Computed properties of MnFe3Te4 (P-43m)

This crystal was derived from MnCu3Te4 (P-43m; itself a constructed crystal) by replacing Cu by Fe.

Structure relaxed by PBEsol in the program VASP. Also run on that structure: the hybrid HSE06 (VASP).

Computing times, on virtual CPUs of a shared Intel Xeon server
Method | k-points | One run
PBEsol (VASP) | 6×6×6 | not given
r2SCAN (GPAW) | 6×6×6 | 2.5 min on 8 CPUs
HSE06 (VASP) | 6×6×6 | not given
PBEsol+DMFT (w2dynamics) | 6×6×6 | not given
One run is the wall time to compute the 8-atom cell from scratch, at fixed geometry with those k-points, plus any analysis of its bands, orbitals and charges, which differs between methods. HSE06 (VASP) takes its exact exchange from every second k-point along each axis. DMFT's k-points and times are for primitive cells, which can have fewer atoms, and one run covers its bands and all the iterations of its loop.

The formation energy's elemental references include antiferromagnetic fcc Mn. The orbital moments come from the runs for the magnetic anisotropy, which add spin-orbit coupling to each method's collinear density on a finer k-mesh than the one listed (in the first method, 8×8×8), with the spins along a cube axis. The element is Mn. Such a moment is a mean over its atoms, is positive along an atom's spin, and counts only what lies near the atom, in a way that differs between programs. In tests, PBEsol's were about right for Ni, but 25 to 40% below the measured ones for Fe and Co. HSE06 tends to make a metal's bands too wide and its moments too large, so a GGA is often nearer to measurement. Bulk MnFe3Te4 was computed with parallel spins. At its relaxed geometry under PBEsol, the lower of two antiparallel starts ends about 30 meV per magnetic atom lower, so the moment, gap and stability given are not the ground state's.

Cubic, P-43m (No. 215), with a = 5.507 Å
Mn 1b (1/2, 1/2, 1/2)
Fe 3c (0, 1/2, 1/2)
Te 4e (0.229, 0.229, 0.229)

At 0 K, the machine-learned potential MACE-MPA-0 finds no imaginary vibration in a supercell of 64 atoms. In PBEsol it is unstable against its elements.

Property | Method and value
Formation energy (eV/atom) | PBEsol gives 0.128
Spin moment per atom (μB) | PBEsol gives 0.77, HSE06 gives 1.37
Volume per atom (Å³) | PBEsol gives 20.87
Orbital moment of the most magnetic element (μB) | PBEsol gives 0.041

It has no band gap in PBEsol, and the states at the Fermi level are mainly Fe d. It has none in HSE06 either. The machine-learned potential MACE-MPA-0 disagrees on the volume per atom, giving 24.60 Å³. r2SCAN in the program GPAW disagrees on the spin moment per atom, giving 1.82 μB. LDA in the program GPAW has no result, as it didn't converge within the allowed steps. Dynamical mean-field theory (PBEsol+DMFT in w2dynamics; U = 6.6 eV and J = 0.82 eV on Fe d; U = 6 eV and J = 0.76 eV on Mn d; a static U of 2 eV on Te p) describes the paramagnet at 600 K. Such results depend on U and J, and some true Mott insulators stay metals. The paramagnet is a metal whose carriers scatter off the localised d electrons of Mn, so no mass enhancement is given. It has unscreened d moments of up to 2.7 μB.